Relaxed surfaces of TiMg3Hf4N8 (P-4m2)

Miller indices refer to the conventional cell with roughly a = 4.4 Å, c = 8.9 Å. A slab's termination, or an adsorbate's site, needn't be the most stable one. Unless it was free, the lattice is the bulk crystal's, which may come from another functional.

A (001) slab (4 Hf, 3 Mg, 8 N and 1 Ti atoms), relaxed in r2SCAN with the first 8 atoms held:
16
Lattice="4.4143 0 0 0 4.4143 0 0 0 21.802" pbc="T T F"
N 2.207 0 6.239
Mg 2.207 2.207 6.314
Hf 0 0 6.378
N 0 2.207 6.379
N 0 0 8.534
Mg 2.207 0 8.512
Hf 0 2.207 8.538
N 2.207 2.207 8.6
Ti 0 0 10.806
N 2.207 0 10.847
N 0 2.207 10.773
Hf 2.207 2.207 10.77
N 0 0 13.006
Hf 2.207 0 12.959
Mg 0 2.207 13.003
N 2.207 2.207 12.984

A (001) slab with H added as an adsorbate (1 H, 8 Hf, 6 Mg, 16 N and 2 Ti atoms), relaxed in r2SCAN with the first 16 atoms held:
33
Lattice="4.4143 4.4143 0 -4.4143 4.4143 0 0 0 21.802" pbc="T T F"
N -2.207 4.414 6.239
N 2.207 4.414 6.239
Mg -2.207 2.207 6.314
Mg 2.207 2.207 6.314
Hf 0 0 6.378
N 0 2.207 6.379
Hf 0 4.414 6.378
N 0 6.621 6.379
N 0 0 8.534
Hf 0 2.207 8.538
Mg -2.207 4.414 8.512
N 0 4.414 8.534
Mg 2.207 4.414 8.512
Hf 0 6.621 8.538
N -2.207 2.207 8.6
N 2.207 2.207 8.6
Hf -2.207 2.243 10.794
N 0 2.207 10.76
Ti -4.352 4.414 10.812
N -2.207 4.414 10.819
Ti -0.062 4.414 10.812
Hf -2.207 6.586 10.794
N 0 6.621 10.76
N 2.207 4.414 10.881
N -4.41 4.414 12.889
N -0.004 4.414 12.889
Mg 0 2.207 13.006
N 2.207 2.22 12.977
Hf 2.207 4.414 12.954
Mg 0 6.621 13.006
N 2.207 6.609 12.977
Hf -2.207 4.414 13.235
H -2.207 4.414 15.119

A (001) slab with H added as an adsorbate (1 H, 8 Hf, 6 Mg, 16 N and 2 Ti atoms), relaxed in r2SCAN with the first 16 atoms held:
33
Lattice="4.4143 4.4143 0 -4.4143 4.4143 0 0 0 21.802" pbc="T T F"
N 0 0 6.309
N -2.207 2.207 6.327
Mg 0 2.207 6.304
N 2.207 2.207 6.327
N 0 4.414 6.309
Mg 0 6.621 6.304
Hf -2.207 4.414 6.37
Hf 2.207 4.414 6.37
Ti 0 0 8.52
Hf -2.207 2.207 8.52
N 0 2.207 8.526
Hf 2.207 2.207 8.52
N -2.207 4.414 8.513
Ti 0 4.414 8.52
N 2.207 4.414 8.513
N 0 6.621 8.526
N -2.207 2.232 10.729
Mg -2.207 4.414 10.696
Mg 2.208 4.414 10.746
N -2.207 6.597 10.728
Hf 0.001 2.207 10.751
N -4.407 4.414 10.834
N -0.006 4.414 10.834
Hf 0.001 6.622 10.751
Hf 0.107 4.414 12.918
Hf 4.309 4.414 12.918
Mg -2.206 2.208 12.956
N 0.001 2.207 12.992
Mg -2.206 6.621 12.957
N 0.001 6.621 12.992
N 2.208 4.415 13.051
N -2.206 4.414 13.286
H -2.205 4.414 14.317

A (001) slab with S added as an adsorbate (8 Hf, 6 Mg, 16 N, 1 S and 2 Ti atoms), relaxed in r2SCAN with the first 16 atoms held:
33
Lattice="4.4143 4.4143 0 -4.4143 4.4143 0 0 0 21.802" pbc="T T F"
N -2.207 4.414 6.239
N 2.207 4.414 6.239
Mg -2.207 2.207 6.314
Mg 2.207 2.207 6.314
Hf 0 0 6.378
N 0 2.207 6.379
Hf 0 4.414 6.378
N 0 6.621 6.379
N 0 0 8.534
Hf 0 2.207 8.538
Mg -2.207 4.414 8.512
N 0 4.414 8.534
Mg 2.207 4.414 8.512
Hf 0 6.621 8.538
N -2.207 2.207 8.6
N 2.207 2.207 8.6
N 0 2.207 10.741
N 0 6.621 10.741
Hf -2.207 2.246 10.832
N -2.207 4.414 10.808
Hf -2.207 6.582 10.833
Ti -4.329 4.414 10.898
Ti -0.086 4.414 10.898
N 2.207 4.414 10.899
N 0.018 4.414 12.836
N 4.396 4.414 12.836
N 2.207 2.258 12.97
Hf 2.207 4.414 12.983
N 2.207 6.57 12.97
Mg 0 2.207 13.122
Mg 0 6.621 13.122
Hf -2.207 4.414 13.365
S -2.207 4.415 15.622

A (001) slab with S added as an adsorbate (8 Hf, 6 Mg, 16 N, 1 S and 2 Ti atoms), relaxed in r2SCAN with the first 16 atoms held:
33
Lattice="4.4143 4.4143 0 -4.4143 4.4143 0 0 0 21.802" pbc="T T F"
N -2.207 4.414 6.239
N 2.207 4.414 6.239
Mg -2.207 2.207 6.314
Mg 2.207 2.207 6.314
Hf 0 0 6.378
N 0 2.207 6.379
Hf 0 4.414 6.378
N 0 6.621 6.379
N 0 0 8.534
Hf 0 2.207 8.538
Mg -2.207 4.414 8.512
N 0 4.414 8.534
Mg 2.207 4.414 8.512
Hf 0 6.621 8.538
N -2.207 2.207 8.6
N 2.207 2.207 8.6
N 0 2.19 10.724
N 0 6.72 10.707
Hf -2.202 2.209 10.848
Hf 2.202 2.209 10.848
Ti 0 4.367 10.763
N -2.21 4.405 10.946
N 2.21 4.405 10.946
Ti 0 0.019 11.017
N 0 4.687 12.549
N 0 0.008 12.957
N -2.204 6.609 13.033
N 2.204 6.609 13.033
Mg 0 6.735 13.07
Hf -1.982 4.396 13.188
Hf 1.982 4.396 13.188
Mg 0 2.058 13.415
S 0 3.892 15.081

A (001) slab (8 Hf, 6 Mg, 16 N and 2 Ti atoms), relaxed in r2SCAN with the first 16 atoms held:
32
Lattice="4.4143 4.4143 0 -4.4143 4.4143 0 0 0 21.802" pbc="T T F"
N -2.207 4.414 6.239
N 2.207 4.414 6.239
Mg -2.207 2.207 6.314
Mg 2.207 2.207 6.314
Hf 0 0 6.378
N 0 2.207 6.379
Hf 0 4.414 6.378
N 0 6.621 6.379
N 0 0 8.534
Hf 0 2.207 8.538
Mg -2.207 4.414 8.512
N 0 4.414 8.534
Mg 2.207 4.414 8.512
Hf 0 6.621 8.538
N -2.207 2.207 8.6
N 2.207 2.207 8.6
Ti 0 0 10.806
Hf -2.207 2.207 10.771
N 0 2.207 10.771
Hf 2.207 2.207 10.771
Ti 0 4.414 10.806
N 0 6.621 10.771
N -2.207 4.414 10.855
N 2.207 4.414 10.854
N 0 0 13.001
N -2.207 2.207 12.987
Mg 0 2.207 13
N 2.207 2.207 12.987
Hf -2.207 4.414 12.961
N 0 4.414 13.001
Hf 2.207 4.414 12.961
Mg 0 6.621 13

A (100) slab (8 Hf, 6 Mg, 16 N and 2 Ti atoms), relaxed in r2SCAN with the first 16 atoms held:
32
Lattice="4.4143 0 0 0 8.9691 0 0 0 21.6215" pbc="T T F"
N 2.207 2.163 6.203
Mg 2.207 4.532 6.249
Mg 0 6.667 6.246
N 0 0.042 6.274
N 0 4.407 6.291
N 2.207 6.809 6.297
Hf 2.207 8.935 6.344
Hf 0 2.283 6.35
Ti 0 0 8.457
N 0 2.248 8.457
Mg 2.207 2.27 8.457
Hf 0 4.485 8.457
N 2.207 4.532 8.457
N 0 6.721 8.457
Hf 2.207 6.725 8.457
N 2.207 8.962 8.457
Hf 2.207 0.042 10.636
N 2.207 2.207 10.639
Hf 0 2.226 10.675
N 0 4.453 10.748
Mg 2.207 4.46 10.676
Mg 0 6.696 10.666
N 2.207 6.767 10.726
N 0 8.955 10.672
Ti 0 0.043 12.683
Hf 0 4.434 12.814
Hf 2.207 6.764 12.789
N 0 2.237 12.871
Mg 2.207 2.214 12.898
N 0 6.751 12.914
N 2.207 8.948 12.853
N 2.207 4.554 12.971

A (100) slab (8 Hf, 6 Mg, 16 N and 2 Ti atoms), relaxed in r2SCAN with the first 16 atoms held:
32
Lattice="4.4143 0 0 0 8.9691 0 0 0 21.6215" pbc="T T F"
Mg 2.207 2.213 6.241
N 2.207 4.555 6.197
N 0 6.732 6.24
N 0 2.247 6.255
N 2.207 8.935 6.255
Ti 0 0.044 6.436
Hf 0 4.434 6.35
Hf 2.207 6.756 6.355
N 0 0.007 8.457
Hf 2.207 0 8.457
Hf 0 2.244 8.457
N 2.207 2.183 8.457
N 0 4.437 8.457
Mg 2.207 4.485 8.457
Mg 0 6.699 8.457
N 2.207 6.786 8.457
N 2.207 4.528 10.633
N 0 6.719 10.642
Ti 0 8.965 10.591
N 0 2.251 10.726
Mg 2.207 2.295 10.662
Hf 0 4.521 10.707
Hf 2.207 6.704 10.709
N 2.207 8.965 10.706
Hf 0 2.272 12.797
N 0 4.417 12.846
N 2.207 6.803 12.837
Hf 2.207 8.945 12.794
N 0 0.04 12.87
N 2.207 2.167 12.946
Mg 2.207 4.52 12.897
Mg 0 6.694 12.896

A (100) slab with H added as an adsorbate (1 H, 16 Hf, 12 Mg, 32 N and 4 Ti atoms), relaxed in r2SCAN with the first 32 atoms held:
65
Lattice="8.8286 0 0 0 8.9691 0 0 0 21.6215" pbc="T T F"
Mg 2.207 2.213 6.241
Mg 6.621 2.213 6.241
N 2.207 4.555 6.197
N 6.621 4.555 6.197
N 0 6.732 6.24
N 4.414 6.732 6.24
N 0 2.247 6.255
N 4.414 2.247 6.255
N 2.207 8.935 6.255
N 6.621 8.935 6.255
Ti 0 0.044 6.436
Ti 4.414 0.044 6.436
Hf 0 4.434 6.35
Hf 4.414 4.434 6.35
Hf 2.207 6.756 6.355
Hf 6.621 6.756 6.355
N 0 0.007 8.457
Hf 2.207 0 8.457
N 4.414 0.007 8.457
Hf 6.621 0 8.457
Hf 0 2.244 8.457
N 2.207 2.183 8.457
Hf 4.414 2.244 8.457
N 6.621 2.183 8.457
N 0 4.437 8.457
N 4.414 4.437 8.457
Mg 2.207 4.485 8.457
Mg 6.621 4.485 8.457
Mg 0 6.699 8.457
Mg 4.414 6.699 8.457
N 2.207 6.786 8.457
N 6.621 6.786 8.457
N 2.207 4.537 10.628
N 6.621 4.534 10.631
N 0.003 6.727 10.648
N 4.411 6.727 10.648
Ti 0.072 8.953 10.619
Ti 4.342 8.953 10.619
N 0.007 2.243 10.72
N 4.408 2.243 10.72
Mg 2.207 2.25 10.686
Mg 6.621 2.285 10.672
Hf 0.018 4.52 10.713
Hf 4.396 4.52 10.713
Hf 6.621 6.697 10.719
N 2.207 8.953 10.674
N 6.621 8.953 10.703
Hf 2.207 6.743 10.76
N 0 0.036 12.818
N 4.415 0.036 12.818
Hf 0.021 2.26 12.801
Hf 4.394 2.26 12.801
N -0.001 4.404 12.834
N 4.415 4.404 12.834
N 2.207 6.774 12.848
N 6.621 6.8 12.834
Hf 6.621 8.949 12.779
N 2.207 2.157 12.918
N 6.621 2.156 12.936
Mg 2.207 4.513 12.906
Mg 6.621 4.494 12.896
Mg 4.419 6.682 12.926
Mg 8.823 6.682 12.926
Hf 2.207 8.909 13.117
H 2.207 8.889 15.011

A (100) slab with H added as an adsorbate (1 H, 16 Hf, 12 Mg, 32 N and 4 Ti atoms), relaxed in r2SCAN with the first 32 atoms held:
65
Lattice="8.8286 0 0 0 8.9691 0 0 0 21.6215" pbc="T T F"
N 2.207 2.163 6.203
N 6.621 2.163 6.203
Mg 2.207 4.532 6.249
Mg 6.621 4.532 6.249
Mg 0 6.667 6.246
Mg 4.414 6.667 6.246
N 0 0.042 6.274
N 4.414 0.042 6.274
N 0 4.407 6.291
N 4.414 4.407 6.291
N 2.207 6.809 6.297
N 6.621 6.809 6.297
Hf 2.207 8.935 6.344
Hf 6.621 8.935 6.344
Hf 0 2.283 6.35
Hf 4.414 2.283 6.35
Ti 0 0 8.457
Ti 4.414 0 8.457
N 0 2.248 8.457
N 4.414 2.248 8.457
Mg 2.207 2.27 8.457
Mg 6.621 2.27 8.457
Hf 0 4.485 8.457
N 2.207 4.532 8.457
Hf 4.414 4.485 8.457
N 6.621 4.532 8.457
N 0 6.721 8.457
Hf 2.207 6.725 8.457
N 4.414 6.721 8.457
Hf 6.621 6.725 8.457
N 2.207 8.962 8.457
N 6.621 8.962 8.457
Hf 2.199 0.043 10.638
Hf 6.629 0.043 10.638
N 2.207 2.199 10.645
N 6.622 2.199 10.645
N 0 0.019 10.677
Hf 4.414 2.233 10.668
Hf 0 2.316 10.712
N 0 4.425 10.686
N 4.414 4.447 10.739
Mg 2.179 4.464 10.694
Mg 6.649 4.464 10.694
Mg 0 6.63 10.684
Mg 4.414 6.689 10.661
N 2.206 6.774 10.724
N 6.623 6.774 10.724
N 4.414 8.96 10.667
Ti 0 0.004 12.685
Ti 4.414 0.052 12.684
Hf 4.414 4.425 12.807
Hf 2.214 6.749 12.791
Hf 6.614 6.749 12.791
N 2.211 8.94 12.841
N 6.616 8.94 12.841
N 0 2.206 12.862
Mg 2.208 2.214 12.918
N 4.414 2.227 12.869
Mg 6.62 2.213 12.918
N 2.215 4.561 12.933
N 6.613 4.561 12.932
N -0.001 6.786 12.914
N 4.414 6.751 12.908
Hf 0 4.422 13.118
H -0.001 4.388 15.012

A (100) slab with H added as an adsorbate (1 H, 16 Hf, 12 Mg, 32 N and 4 Ti atoms), relaxed in r2SCAN with the first 32 atoms held:
65
Lattice="8.8286 0 0 0 8.9691 0 0 0 21.6215" pbc="T T F"
N 2.207 2.163 6.203
N 6.621 2.163 6.203
Mg 2.207 4.532 6.249
Mg 6.621 4.532 6.249
Mg 0 6.667 6.246
Mg 4.414 6.667 6.246
N 0 0.042 6.274
N 4.414 0.042 6.274
N 0 4.407 6.291
N 4.414 4.407 6.291
N 2.207 6.809 6.297
N 6.621 6.809 6.297
Hf 2.207 8.935 6.344
Hf 6.621 8.935 6.344
Hf 0 2.283 6.35
Hf 4.414 2.283 6.35
Ti 0 0 8.457
Ti 4.414 0 8.457
N 0 2.248 8.457
N 4.414 2.248 8.457
Mg 2.207 2.27 8.457
Mg 6.621 2.27 8.457
Hf 0 4.485 8.457
N 2.207 4.532 8.457
Hf 4.414 4.485 8.457
N 6.621 4.532 8.457
N 0 6.721 8.457
Hf 2.207 6.725 8.457
N 4.414 6.721 8.457
Hf 6.621 6.725 8.457
N 2.207 8.962 8.457
N 6.621 8.962 8.457
Hf 2.18 0.038 10.642
Hf 6.648 0.038 10.642
N 2.204 2.201 10.642
N 6.624 2.201 10.642
N 0 0.022 10.658
Hf 0 2.224 10.681
Hf 4.414 2.223 10.67
N 0 4.44 10.744
Mg 2.209 4.463 10.677
N 4.414 4.451 10.747
Mg 6.62 4.463 10.677
Mg 0 6.717 10.678
Mg 4.414 6.701 10.668
N 2.204 6.772 10.732
N 6.625 6.772 10.732
N 4.414 8.957 10.675
Ti 4.414 0.048 12.679
Hf 4.414 4.434 12.814
Hf 0 4.452 12.812
Hf 2.201 6.764 12.805
Hf 6.627 6.764 12.805
N 2.246 8.943 12.846
N 6.583 8.943 12.846
Ti 0 0.088 12.907
N 0 2.233 12.859
Mg 2.213 2.212 12.924
N 4.414 2.235 12.868
Mg 6.616 2.212 12.924
N 0 6.716 12.895
N 4.414 6.747 12.911
N 2.207 4.555 12.966
N 6.621 4.555 12.966
H 0 0.041 14.657

A (100) slab with S added as an adsorbate (16 Hf, 12 Mg, 32 N, 1 S and 4 Ti atoms), relaxed in r2SCAN with the first 32 atoms held:
65
Lattice="8.8286 0 0 0 8.9691 0 0 0 21.6215" pbc="T T F"
N 2.207 2.163 6.203
N 6.621 2.163 6.203
Mg 2.207 4.532 6.249
Mg 6.621 4.532 6.249
Mg 0 6.667 6.246
Mg 4.414 6.667 6.246
N 0 0.042 6.274
N 4.414 0.042 6.274
N 0 4.407 6.291
N 4.414 4.407 6.291
N 2.207 6.809 6.297
N 6.621 6.809 6.297
Hf 2.207 8.935 6.344
Hf 6.621 8.935 6.344
Hf 0 2.283 6.35
Hf 4.414 2.283 6.35
Ti 0 0 8.457
Ti 4.414 0 8.457
N 0 2.248 8.457
N 4.414 2.248 8.457
Mg 2.207 2.27 8.457
Mg 6.621 2.27 8.457
Hf 0 4.485 8.457
N 2.207 4.532 8.457
Hf 4.414 4.485 8.457
N 6.621 4.532 8.457
N 0 6.721 8.457
Hf 2.207 6.725 8.457
N 4.414 6.721 8.457
Hf 6.621 6.725 8.457
N 2.207 8.962 8.457
N 6.621 8.962 8.457
Hf 2.187 0.046 10.641
Hf 6.642 0.047 10.641
N 0 0.062 10.594
N 2.204 2.201 10.649
N 6.625 2.2 10.648
N 4.414 0.002 10.692
Hf 0.001 2.221 10.747
Hf 4.413 2.232 10.674
N 0 4.439 10.74
Mg 2.206 4.469 10.683
Mg 6.622 4.468 10.684
Mg 0 6.748 10.688
Mg 4.414 6.71 10.666
N 2.207 6.785 10.728
N 6.622 6.786 10.728
N 4.414 4.453 10.751
Ti 4.414 0.073 12.69
N -0.001 2.328 12.838
Hf 4.414 4.436 12.819
Hf 0.001 4.485 12.829
Hf 2.224 6.779 12.809
Hf 6.605 6.778 12.81
N 2.264 8.936 12.835
N 6.575 8.937 12.836
N 4.416 2.239 12.876
N 0 6.753 12.89
N 4.414 6.752 12.905
Mg 2.205 2.214 12.957
Mg 6.625 2.215 12.957
N 2.21 4.575 12.967
N 6.618 4.576 12.968
Ti 8.823 0.001 13.227
S 0 0.101 15.347

A (100) slab with S added as an adsorbate (16 Hf, 12 Mg, 32 N, 1 S and 4 Ti atoms), relaxed in r2SCAN with the first 32 atoms held:
65
Lattice="8.8286 0 0 0 8.9691 0 0 0 21.6215" pbc="T T F"
Mg 2.207 2.213 6.241
Mg 6.621 2.213 6.241
N 2.207 4.555 6.197
N 6.621 4.555 6.197
N 0 6.732 6.24
N 4.414 6.732 6.24
N 0 2.247 6.255
N 4.414 2.247 6.255
N 2.207 8.935 6.255
N 6.621 8.935 6.255
Ti 0 0.044 6.436
Ti 4.414 0.044 6.436
Hf 0 4.434 6.35
Hf 4.414 4.434 6.35
Hf 2.207 6.756 6.355
Hf 6.621 6.756 6.355
N 0 0.007 8.457
Hf 2.207 0 8.457
N 4.414 0.007 8.457
Hf 6.621 0 8.457
Hf 0 2.244 8.457
N 2.207 2.183 8.457
Hf 4.414 2.244 8.457
N 6.621 2.183 8.457
N 0 4.437 8.457
N 4.414 4.437 8.457
Mg 2.207 4.485 8.457
Mg 6.621 4.485 8.457
Mg 0 6.699 8.457
Mg 4.414 6.699 8.457
N 2.207 6.786 8.457
N 6.621 6.786 8.457
N 2.196 4.531 10.646
N 6.622 4.553 10.635
N 8.826 6.697 10.647
Ti 4.463 8.966 10.584
Ti 8.773 0.042 10.7
N 4.391 2.243 10.692
N 8.819 2.216 10.687
Mg 2.179 2.277 10.701
Mg 6.633 2.256 10.675
Hf 4.427 4.516 10.709
Hf 2.189 6.682 10.73
N 4.421 6.729 10.652
N 2.242 8.942 10.702
N 6.627 8.951 10.709
Hf 8.809 4.447 10.775
Hf 6.64 6.734 10.782
N 0.058 8.965 12.584
N 6.561 2.199 12.756
Hf 4.46 2.269 12.783
N 4.408 4.415 12.83
N 2.202 6.8 12.84
Hf 2.257 8.952 12.792
N 4.445 0.042 12.879
N 8.818 4.365 12.873
Mg 2.217 4.476 12.923
Mg 6.605 4.488 12.916
Mg 0.014 6.67 12.941
Mg 4.422 6.692 12.924
N 6.644 6.813 12.878
N 2.186 2.14 12.951
Hf 6.667 0.01 13.098
Hf 8.798 2.222 13.112
S 7.901 0.949 15.132

A (100) slab with S added as an adsorbate (16 Hf, 12 Mg, 32 N, 1 S and 4 Ti atoms), relaxed in r2SCAN with the first 32 atoms held:
65
Lattice="8.8286 0 0 0 8.9691 0 0 0 21.6215" pbc="T T F"
N 2.207 2.163 6.203
N 6.621 2.163 6.203
Mg 2.207 4.532 6.249
Mg 6.621 4.532 6.249
Mg 0 6.667 6.246
Mg 4.414 6.667 6.246
N 0 0.042 6.274
N 4.414 0.042 6.274
N 0 4.407 6.291
N 4.414 4.407 6.291
N 2.207 6.809 6.297
N 6.621 6.809 6.297
Hf 2.207 8.935 6.344
Hf 6.621 8.935 6.344
Hf 0 2.283 6.35
Hf 4.414 2.283 6.35
Ti 0 0 8.457
Ti 4.414 0 8.457
N 0 2.248 8.457
N 4.414 2.248 8.457
Mg 2.207 2.27 8.457
Mg 6.621 2.27 8.457
Hf 0 4.485 8.457
N 2.207 4.532 8.457
Hf 4.414 4.485 8.457
N 6.621 4.532 8.457
N 0 6.721 8.457
Hf 2.207 6.725 8.457
N 4.414 6.721 8.457
Hf 6.621 6.725 8.457
N 2.207 8.962 8.457
N 6.621 8.962 8.457
Hf 6.624 0.053 10.631
N 2.209 2.171 10.632
N 6.632 2.193 10.648
N 4.41 0.001 10.682
N 8.825 0.051 10.652
Hf 4.399 2.234 10.652
Hf 0.028 2.324 10.739
N 0.006 4.444 10.724
N 4.454 4.434 10.706
Mg 2.2 4.52 10.668
Mg 6.651 4.47 10.692
Mg 0.025 6.65 10.656
Mg 4.373 6.69 10.676
N 2.199 6.784 10.702
N 6.589 6.786 10.708
Hf 2.196 8.94 10.669
Ti 4.389 0.084 12.703
N 2.304 4.519 12.744
N 8.769 6.957 12.73
Ti 8.788 8.87 12.683
Hf 4.393 4.411 12.787
Hf 6.576 6.752 12.779
N 6.626 8.944 12.842
Mg 2.21 2.223 12.891
N 4.426 2.206 12.86
Mg 6.644 2.229 12.904
N 0.015 2.302 12.876
N 6.656 4.587 12.949
N 4.398 6.734 12.932
N 2.249 8.915 12.86
Hf 0.032 4.458 13.091
Hf 2.205 6.698 13.059
S 0.938 5.656 15.093

A (100) slab (16 Hf, 12 Mg, 32 N and 4 Ti atoms), relaxed in r2SCAN with the first 32 atoms held:
64
Lattice="8.8286 0 0 0 8.9691 0 0 0 21.6215" pbc="T T F"
N 2.207 2.163 6.203
N 6.621 2.163 6.203
Mg 2.207 4.532 6.249
Mg 6.621 4.532 6.249
Mg 0 6.667 6.246
Mg 4.414 6.667 6.246
N 0 0.042 6.274
N 4.414 0.042 6.274
N 0 4.407 6.291
N 4.414 4.407 6.291
N 2.207 6.809 6.297
N 6.621 6.809 6.297
Hf 2.207 8.935 6.344
Hf 6.621 8.935 6.344
Hf 0 2.283 6.35
Hf 4.414 2.283 6.35
Ti 0 0 8.457
Ti 4.414 0 8.457
N 0 2.248 8.457
N 4.414 2.248 8.457
Mg 2.207 2.27 8.457
Mg 6.621 2.27 8.457
Hf 0 4.485 8.457
N 2.207 4.532 8.457
Hf 4.414 4.485 8.457
N 6.621 4.532 8.457
N 0 6.721 8.457
Hf 2.207 6.725 8.457
N 4.414 6.721 8.457
Hf 6.621 6.725 8.457
N 2.207 8.962 8.457
N 6.621 8.962 8.457
Hf 2.208 0.042 10.634
Hf 6.62 0.042 10.634
N 2.207 2.208 10.639
N 6.621 2.208 10.639
Hf 0 2.223 10.67
Hf 4.414 2.223 10.67
N 0 4.453 10.748
Mg 2.207 4.459 10.672
N 4.414 4.453 10.747
Mg 6.622 4.459 10.672
Mg 0 6.695 10.664
Mg 4.414 6.695 10.664
N 2.207 6.766 10.727
N 6.622 6.766 10.727
N 0 8.951 10.665
N 4.414 8.951 10.665
Ti 0 0.05 12.682
Ti 4.414 0.052 12.682
Hf 0 4.429 12.811
Hf 4.415 4.43 12.811
Hf 2.208 6.761 12.787
Hf 6.621 6.761 12.787
N 2.207 8.949 12.847
N 6.622 8.949 12.847
N 0 2.234 12.874
Mg 2.207 2.215 12.894
N 4.414 2.235 12.874
Mg 6.622 2.216 12.894
N 4.414 6.749 12.915
N 0 6.751 12.916
N 2.207 4.555 12.968
N 6.622 4.555 12.968
